Relaxed crystal structures

Sc39N34 (P-3m1), relaxed in r2SCAN:
{"group": "P-3m1", "cell": {"a": 3.19, "c": 101.97}, "sites": [["Sc", "1a", 0, 0, 0], ["Sc", "2c", 0, 0, 0.0763], ["Sc", "2c", 0, 0, 0.1526], ["Sc", "2c", 0, 0, 0.2288], ["Sc", "2c", 0, 0, 0.3049], ["Sc", "2c", 0, 0, 0.3842], ["Sc", "2c", 0, 0, 0.4618], ["Sc", "2d", "1/3", "2/3", 0.0254], ["Sc", "2d", "1/3", "2/3", 0.1017], ["Sc", "2d", "1/3", "2/3", 0.178], ["Sc", "2d", "1/3", "2/3", 0.2542], ["Sc", "2d", "1/3", "2/3", 0.33], ["Sc", "2d", "1/3", "2/3", 0.4086], ["Sc", "2d", "1/3", "2/3", 0.4858], ["Sc", "2d", "1/3", "2/3", 0.5669], ["Sc", "2d", "1/3", "2/3", 0.6449], ["Sc", "2d", "1/3", "2/3", 0.7204], ["Sc", "2d", "1/3", "2/3", 0.7966], ["Sc", "2d", "1/3", "2/3", 0.8729], ["Sc", "2d", "1/3", "2/3", 0.9491], ["N", "2c", 0, 0, 0.0382], ["N", "2c", 0, 0, 0.1145], ["N", "2c", 0, 0, 0.1908], ["N", "2c", 0, 0, 0.2672], ["N", "2c", 0, 0, 0.3442], ["N", "2c", 0, 0, 0.4218], ["N", "2d", "1/3", "2/3", 0.0636], ["N", "2d", "1/3", "2/3", 0.1399], ["N", "2d", "1/3", "2/3", 0.2163], ["N", "2d", "1/3", "2/3", 0.2927], ["N", "2d", "1/3", "2/3", 0.5262], ["N", "2d", "1/3", "2/3", 0.6046], ["N", "2d", "1/3", "2/3", 0.6817], ["N", "2d", "1/3", "2/3", 0.7583], ["N", "2d", "1/3", "2/3", 0.8346], ["N", "2d", "1/3", "2/3", 0.911], ["N", "2d", "1/3", "2/3", 0.9873]]}

ScN (Fm-3m), relaxed in PBEsol:
{"group": "Fm-3m", "cell": {"a": 4.466}, "sites": [["Sc", "4a", 0, 0, 0], ["N", "4b", 0.5, 0.5, 0.5]]}

KSc3Hf2N6 (P-3m1), relaxed in r2SCAN:
{"group": "P-3m1", "cell": {"a": 3.221, "c": 16.818}, "sites": [["K", "1a", 0, 0, 0], ["N", "2d", "1/3", "2/3", 0.127], ["Hf", "2d", "1/3", "2/3", 0.8148], ["N", "2c", 0, 0, 0.2702], ["Sc", "2d", "1/3", "2/3", 0.3463], ["N", "2d", "1/3", "2/3", 0.5768], ["Sc", "1b", 0, 0, 0.5]]}

CsSc3Hf2N6 (P-3m1), relaxed in r2SCAN:
{"group": "P-3m1", "cell": {"a": 3.249, "c": 17.428}, "sites": [["Cs", "1a", 0, 0, 0], ["N", "2d", "1/3", "2/3", 0.1421], ["Hf", "2d", "1/3", "2/3", 0.8028], ["N", "2c", 0, 0, 0.2791], ["Sc", "2d", "1/3", "2/3", 0.3522], ["N", "2d", "1/3", "2/3", 0.5738], ["Sc", "1b", 0, 0, 0.5]]}

RbSc3Hf2N6 (P-3m1), relaxed in r2SCAN:
{"group": "P-3m1", "cell": {"a": 3.229, "c": 17.121}, "sites": [["Rb", "1a", 0, 0, 0], ["N", "2d", "1/3", "2/3", 0.1342], ["Hf", "2d", "1/3", "2/3", 0.8089], ["N", "2c", 0, 0, 0.2745], ["Sc", "2d", "1/3", "2/3", 0.3492], ["N", "2d", "1/3", "2/3", 0.5753], ["Sc", "1b", 0, 0, 0.5]]}

Cs3RbSc12Hf8N24 (P-3m1), relaxed in r2SCAN:
{"group": "P-3m1", "cell": {"a": 6.486, "c": 17.369}, "sites": [["Rb", "1a", 0, 0, 0], ["Cs", "3e", 0.5, 0, 0], ["N", "2d", "1/3", "2/3", 0.859], ["N", "6i", 0.1665, 0.8335, 0.1402], ["Hf", "2d", "1/3", "2/3", 0.1962], ["Hf", "6i", 0.1665, 0.8335, 0.8041], ["N", "2c", 0, 0, 0.2782], ["N", "6i", 0.4998, 0.5002, 0.2781], ["Sc", "2d", "1/3", "2/3", 0.6485], ["Sc", "6i", 0.1667, 0.8333, 0.3516], ["N", "2d", "1/3", "2/3", 0.4259], ["N", "6i", 0.1667, 0.8333, 0.5742], ["Sc", "1b", 0, 0, 0.5], ["Sc", "3f", 0.5, 0, 0.5]]}

CsSc3Zr2N6 (P63/mmc), relaxed in r2SCAN:
{"group": "P6_3/mmc", "cell": {"a": 3.269, "c": 34.908}, "sites": [["Cs", "2b", 0, 0, 0.25], ["N", "4f", "1/3", "2/3", 0.1793], ["Zr", "4f", "1/3", "2/3", 0.8486], ["N", "4e", 0, 0, 0.11], ["Sc", "4f", "1/3", "2/3", 0.0736], ["N", "4f", "1/3", "2/3", 0.9632], ["Sc", "2a", 0, 0, 0]]}

Cs2RbSc9Hf6N18 (P-31m), relaxed in r2SCAN:
{"group": "P-31m", "cell": {"a": 5.613, "c": 17.349}, "sites": [["Rb", "1a", 0, 0, 0], ["Cs", "2c", "1/3", "2/3", 0], ["N", "6k", 0.3327, 0, 0.1398], ["Hf", "6k", 0.6668, 0, 0.1955], ["N", "2e", 0, 0, 0.2778], ["N", "4h", "1/3", "2/3", 0.2778], ["Sc", "6k", 0.3333, 0, 0.3514], ["N", "6k", 0.6667, 0, 0.4257], ["Sc", "1b", 0, 0, 0.5], ["Sc", "2d", "1/3", "2/3", 0.5]]}

Cs2KSc9Hf6N18 (P-31m), relaxed in r2SCAN:
{"group": "P-31m", "cell": {"a": 5.606, "c": 17.297}, "sites": [["K", "1a", 0, 0, 0], ["Cs", "2c", "1/3", "2/3", 0], ["N", "6k", 0.3322, 0, 0.1385], ["Hf", "6k", 0.6669, 0, 0.1945], ["N", "2e", 0, 0, 0.277], ["N", "4h", "1/3", "2/3", 0.277], ["Sc", "6k", 0.3334, 0, 0.3508], ["N", "6k", 0.6667, 0, 0.4255], ["Sc", "1b", 0, 0, 0.5], ["Sc", "2d", "1/3", "2/3", 0.5]]}

CsRbSc6Hf4N12 (P2/m), relaxed in PBEsol:
{"group": "P2/m", "cell": {"a": 5.567, "b": 3.217, "c": 17.142, "beta": 89.95}, "sites": [["Cs", "1a", 0, 0, 0], ["Rb", "1e", 0.5, 0.5, 0], ["N", "2m", 0.3347, 0, 0.1367], ["N", "2n", 0.834, 0.5, 0.1376], ["Hf", "2m", 0.6673, 0, 0.1941], ["Hf", "2n", 0.1682, 0.5, 0.1944], ["N", "2m", 0.0012, 0, 0.2768], ["N", "2n", 0.5002, 0.5, 0.2769], ["Sc", "2m", 0.3338, 0, 0.3507], ["Sc", "2n", 0.8338, 0.5, 0.3507], ["N", "2m", 0.667, 0, 0.4254], ["N", "2n", 0.1668, 0.5, 0.4255], ["Sc", "1c", 0, 0, 0.5], ["Sc", "1h", 0.5, 0.5, 0.5]]}

CsRbSc6Hf4N12 (P2/m), relaxed in r2SCAN:
{"group": "P2/m", "cell": {"a": 5.605, "b": 3.239, "c": 17.299, "beta": 89.95}, "sites": [["Cs", "1a", 0, 0, 0], ["Rb", "1e", 0.5, 0.5, 0], ["N", "2m", 0.335, 0, 0.1381], ["N", "2n", 0.8341, 0.5, 0.1391], ["Hf", "2m", 0.6675, 0, 0.1944], ["Hf", "2n", 0.1684, 0.5, 0.1947], ["N", "2m", 0.0013, 0, 0.2771], ["N", "2n", 0.5002, 0.5, 0.2771], ["Sc", "2m", 0.3338, 0, 0.3509], ["Sc", "2n", 0.8339, 0.5, 0.3509], ["N", "2m", 0.667, 0, 0.4255], ["N", "2n", 0.1669, 0.5, 0.4255], ["Sc", "1c", 0, 0, 0.5], ["Sc", "1h", 0.5, 0.5, 0.5]]}

Cs2BaSc9Hf6N18 (P-31m), relaxed in r2SCAN:
{"group": "P-31m", "cell": {"a": 5.618, "c": 17.187}, "sites": [["Ba", "1a", 0, 0, 0], ["Cs", "2c", "1/3", "2/3", 0], ["N", "6k", 0.3288, 0, 0.1354], ["Hf", "6k", 0.6661, 0, 0.1939], ["N", "2e", 0, 0, 0.2751], ["N", "4h", "1/3", "2/3", 0.2747], ["Sc", "6k", 0.3329, 0, 0.3508], ["N", "6k", 0.6667, 0, 0.4248], ["Sc", "1b", 0, 0, 0.5], ["Sc", "2d", "1/3", "2/3", 0.5]]}

Rb2BaSc9Hf6N18 (P-31m), relaxed in r2SCAN:
{"group": "P-31m", "cell": {"a": 5.595, "c": 16.945}, "sites": [["Ba", "1a", 0, 0, 0], ["Rb", "2c", "1/3", "2/3", 0], ["N", "6k", 0.329, 0, 0.1287], ["Hf", "6k", 0.6658, 0, 0.1896], ["N", "2e", 0, 0, 0.2711], ["N", "4h", "1/3", "2/3", 0.2707], ["Sc", "6k", 0.333, 0, 0.3488], ["N", "6k", 0.6667, 0, 0.4234], ["Sc", "1b", 0, 0, 0.5], ["Sc", "2d", "1/3", "2/3", 0.5]]}

RbSc3Hf2N6 (P63/mmc), relaxed in r2SCAN:
{"group": "P6_3/mmc", "cell": {"a": 3.229, "c": 34.228}, "sites": [["Rb", "2b", 0, 0, 0.25], ["N", "4f", "1/3", "2/3", 0.183], ["Hf", "4f", "1/3", "2/3", 0.8455], ["N", "4e", 0, 0, 0.1128], ["Sc", "4f", "1/3", "2/3", 0.0755], ["N", "4f", "1/3", "2/3", 0.9623], ["Sc", "2a", 0, 0, 0]]}

RbSc3Hf2N6 (P-3m1), relaxed in r2SCAN:
{"group": "P-3m1", "cell": {"a": 3.228, "c": 34.257}, "sites": [["N", "1a", 0, 0, 0], ["Hf", "2d", "1/3", "2/3", 0.0415], ["N", "2d", "1/3", "2/3", 0.93], ["Rb", "2c", 0, 0, 0.1371], ["N", "2d", "1/3", "2/3", 0.2041], ["Hf", "2d", "1/3", "2/3", 0.7674], ["N", "2c", 0, 0, 0.2743], ["Sc", "2d", "1/3", "2/3", 0.3116], ["N", "2d", "1/3", "2/3", 0.6507], ["Sc", "2c", 0, 0, 0.387], ["N", "2d", "1/3", "2/3", 0.4247], ["Sc", "2d", "1/3", "2/3", 0.5377], ["N", "1b", 0, 0, 0.5]]}
